Relaxed structures: P-3m1 Ag2F(10-10) on R-3c InF3(01-12)

5 cells of Ag2F(10-10) on 3 of InF3(01-12), with [0001] along [01-1-1]; the film is strained by +2.7% and +0.6% in the plane and −1.7% along its normal. The learned potential PET-MAD placed the film on the substrate, for up to three pairs of terminations. DFT then relaxed up to 6 Å on each side of the interface, with the rest of the substrate held and the rest of the film rigid, and the same atoms of each slab alone.

The interface (50 Ag, 115 F and 30 In atoms), relaxed in r2SCAN+rVV10:
195
Lattice="0 5.7461 0 -15.2481 0 0 0 0 44.8" pbc="T T F"
F -13.598 5.462 6.841
F -8.516 5.462 6.841
F -3.433 5.462 6.841
F -11.699 3.515 8.012
F -6.616 3.515 8.012
F -1.533 3.515 8.012
F -10.982 0.676 8.101
F -5.899 0.676 8.101
F -0.817 0.676 8.101
In -12.705 5.303 8.565
In -7.622 5.303 8.565
In -2.54 5.303 8.565
In -10.197 2.406 8.812
In -5.114 2.406 8.812
In -0.031 2.406 8.812
F -13.542 1.412 9.22
F -8.46 1.412 9.22
F -3.377 1.412 9.22
F -14.325 4.131 9.291
F -9.242 4.131 9.291
F -4.16 4.131 9.291
F -11.999 5.039 10.532
F -6.916 5.039 10.532
F -1.833 5.039 10.532
F -11.055 2.148 10.656
F -5.972 2.148 10.656
F -0.889 2.148 10.656
F -14.376 0.093 11.89
F -9.293 0.093 11.89
F -4.21 0.093 11.89
F -13.595 2.966 11.895
F -8.513 2.966 11.895
F -3.43 2.966 11.895
In -10.165 1.875 12.495
In -5.083 1.875 12.495
In 0 1.875 12.495
In -12.707 4.748 12.495
In -7.624 4.748 12.495
In -2.541 4.748 12.495
F -11.839 0.795 13.095
F -6.756 0.795 13.095
F -1.673 0.795 13.095
F -11.033 3.668 13.095
F -5.951 3.668 13.095
F -0.868 3.668 13.095
F -14.443 1.563 14.388
F -9.36 1.563 14.388
F -4.277 1.563 14.388
F -13.512 4.436 14.388
F -8.43 4.436 14.388
F -3.347 4.436 14.388
F -11.839 2.33 15.68
F -6.756 2.33 15.68
F -1.673 2.33 15.68
F -11.033 5.204 15.68
F -5.951 5.204 15.68
F -0.868 5.204 15.68
In -10.165 1.25 16.28
In -5.083 1.25 16.28
In 0 1.25 16.28
In -12.707 4.123 16.28
In -7.624 4.123 16.28
In -2.541 4.123 16.28
F -13.575 0.17 16.88
F -8.492 0.17 16.88
F -3.409 0.17 16.88
F -14.38 3.043 16.88
F -9.297 3.043 16.88
F -4.215 3.043 16.88
F -10.971 0.938 18.172
F -5.888 0.938 18.172
F -0.805 0.938 18.172
F -11.901 3.811 18.172
F -6.819 3.811 18.172
F -1.736 3.811 18.172
F -13.575 1.705 19.465
F -8.492 1.705 19.465
F -3.409 1.705 19.465
F -14.38 4.579 19.465
F -9.297 4.579 19.465
F -4.215 4.579 19.465
In -12.703 3.497 20.045
In -7.624 3.496 20.048
In -2.54 3.498 20.035
In -15.242 0.623 20.067
In -10.159 0.62 20.076
In -5.083 0.623 20.069
F -11.843 5.289 20.627
F -6.761 5.287 20.626
F -11.045 2.407 20.652
F -5.963 2.411 20.659
F -0.889 2.4 20.67
F -1.654 5.27 20.657
F -13.514 3.193 21.928
F -8.444 3.197 21.93
F -3.343 3.204 21.913
F -14.479 0.329 21.982
F -9.408 0.324 21.999
F -4.318 0.318 21.974
F -11.866 1.027 23.171
F -6.834 1 23.167
F -10.987 3.968 23.182
F -1.655 1.065 23.295
F -6.028 4.028 23.27
F -0.831 3.982 23.409
In -7.638 2.815 23.786
In -12.629 2.852 23.764
In -2.547 2.872 23.773
In -10.206 0.006 23.912
In -5.132 0.05 23.887
In -15.198 0.053 23.911
F -4.303 1.901 24.324
F -14.376 1.905 24.437
F -13.475 4.682 24.391
F -3.439 4.662 24.403
F -9.347 1.807 24.459
F -8.602 4.544 24.558
F -6.762 2.431 25.564
F -11.854 2.557 25.627
F -2.099 2.588 25.748
F -11.082 5.484 25.766
F -5.514 5.569 25.891
F -0.269 5.58 25.92
Ag -0.175 3.339 26.674
Ag -4.21 3.509 26.706
Ag -9.898 3.655 26.799
Ag -12.935 4.48 26.919
F -8.539 0.108 27.112
Ag -6.977 4.221 27.108
F -2.565 5.224 27.501
Ag -13.193 1.682 27.67
Ag -6.878 1.489 27.96
Ag -0.837 1.081 28.055
Ag -3.984 1.15 28.114
Ag -10.172 1.301 28.12
Ag -2.316 3.366 28.951
Ag -11.54 3.476 29.138
Ag -8.567 3.403 29.191
Ag -5.349 3.378 29.18
Ag -14.527 3.466 29.2
F -13.007 5.535 29.289
F -6.968 5.175 29.795
F -10.063 5.293 29.824
F -3.961 5.135 29.931
F -0.781 5.168 29.86
Ag -2.387 1.1 30.624
Ag -14.563 1.127 30.677
Ag -8.441 1.093 30.693
Ag -5.467 1.084 30.712
Ag -11.59 1.155 30.693
Ag -13.067 3.304 31.603
Ag -10.013 3.268 31.601
Ag -6.953 3.295 31.573
Ag -3.872 3.263 31.579
Ag -0.895 3.264 31.556
F -14.586 5.003 32.384
F -11.536 5.003 32.384
F -8.486 5.003 32.384
F -5.437 5.003 32.384
F -2.387 5.003 32.384
Ag -13.061 1.018 33.233
Ag -10.011 1.018 33.233
Ag -6.962 1.018 33.233
Ag -3.912 1.018 33.233
Ag -0.862 1.018 33.233
Ag -14.587 3.23 34.103
Ag -11.538 3.23 34.103
Ag -8.488 3.23 34.103
Ag -5.439 3.23 34.103
Ag -2.389 3.23 34.103
F -13.057 4.757 35.142
F -10.008 4.757 35.142
F -6.958 4.757 35.142
F -3.909 4.757 35.142
F -0.859 4.757 35.142
Ag -14.59 0.881 35.619
Ag -11.54 0.881 35.619
Ag -8.491 0.881 35.619
Ag -5.441 0.881 35.619
Ag -2.392 0.881 35.619
Ag -13.068 2.837 36.883
Ag -10.019 2.837 36.883
Ag -6.969 2.837 36.883
Ag -3.919 2.837 36.883
Ag -0.87 2.837 36.883
Ag -13.066 0.262 37.861
Ag -10.016 0.262 37.861
Ag -6.966 0.262 37.861
Ag -3.917 0.262 37.861
Ag -0.867 0.262 37.861
F -14.587 4.252 38.01
F -11.537 4.252 38.01
F -8.488 4.252 38.01
F -5.438 4.252 38.01
F -2.389 4.252 38.01

The strained slab of P-3m1 Ag2F(10-10) alone (50 Ag and 25 F atoms), relaxed in r2SCAN+rVV10:
75
Lattice="0 5.7461 0 -15.2481 0 0 0 0 25.6" pbc="T T F"
F -14.592 0.114 7.188
F -11.541 0.104 7.195
F -8.491 0.106 7.197
F -5.444 0.098 7.199
F -2.395 0.108 7.189
Ag -13.073 4.094 7.36
Ag -10.015 4.09 7.358
Ag -6.971 4.085 7.358
Ag -3.913 4.088 7.357
Ag -0.865 4.097 7.36
Ag -13.065 1.52 8.336
Ag -10.017 1.518 8.338
Ag -6.964 1.514 8.344
Ag -3.919 1.516 8.338
Ag -0.869 1.522 8.332
Ag -14.591 3.477 9.594
Ag -11.541 3.48 9.591
Ag -8.492 3.477 9.592
Ag -5.439 3.479 9.591
Ag -2.391 3.478 9.592
F -13.064 5.346 10.081
F -10.014 5.344 10.084
F -6.965 5.341 10.088
F -3.915 5.345 10.083
F -0.866 5.347 10.079
Ag -14.587 1.135 11.077
Ag -11.537 1.136 11.075
Ag -8.487 1.134 11.077
Ag -5.438 1.135 11.076
Ag -2.387 1.135 11.076
Ag -13.062 3.288 11.992
Ag -10.013 3.288 11.992
Ag -6.963 3.289 11.992
Ag -3.913 3.288 11.992
Ag -0.864 3.288 11.993
F -14.583 5.001 12.782
F -11.534 5.001 12.782
F -8.484 5.001 12.782
F -5.434 5.001 12.782
F -2.385 5.001 12.782
Ag -13.059 1.017 13.63
Ag -10.009 1.017 13.63
Ag -6.959 1.017 13.63
Ag -3.91 1.017 13.63
Ag -0.86 1.017 13.63
Ag -14.585 3.229 14.501
Ag -11.535 3.229 14.501
Ag -8.486 3.229 14.501
Ag -5.436 3.229 14.501
Ag -2.387 3.229 14.501
F -13.055 4.756 15.54
F -10.005 4.756 15.54
F -6.956 4.756 15.54
F -3.906 4.756 15.54
F -0.857 4.756 15.54
Ag -14.588 0.88 16.017
Ag -11.538 0.88 16.017
Ag -8.489 0.88 16.017
Ag -5.439 0.88 16.017
Ag -2.389 0.88 16.017
Ag -13.066 2.836 17.281
Ag -10.016 2.836 17.281
Ag -6.967 2.836 17.281
Ag -3.917 2.836 17.281
Ag -0.867 2.836 17.281
Ag -13.063 0.261 18.259
Ag -10.014 0.261 18.259
Ag -6.964 0.261 18.259
Ag -3.914 0.261 18.259
Ag -0.865 0.261 18.259
F -14.585 4.251 18.407
F -11.535 4.251 18.407
F -8.485 4.251 18.407
F -5.436 4.251 18.407
F -2.386 4.251 18.407
